Relaxed crystal structures

Al2GeSe4 (R-3m), relaxed in r2SCAN+rVV10:
{"group": "R-3m", "cell": {"a": 3.876, "c": 39.729}, "sites": [["Ge", "3a", 0, 0, 0], ["Al", "6c", 0, 0, 0.2355], ["Se", "6c", 0, 0, 0.1242], ["Se", "6c", 0, 0, 0.2934]]}

GeNb2Se4 (P21/c), relaxed in r2SCAN+rVV10:
{"group": "P2_1/c", "cell": {"a": 6.896, "b": 7.71, "c": 6.161, "beta": 107.68}, "sites": [["Nb", "4e", 0.0008, 0.1598, 0.8932], ["Ge", "2c", 0, 0, 0.5], ["Se", "4e", 0.2622, 0.1121, 0.3003], ["Se", "4e", 0.7398, 0.1131, 0.1226]]}
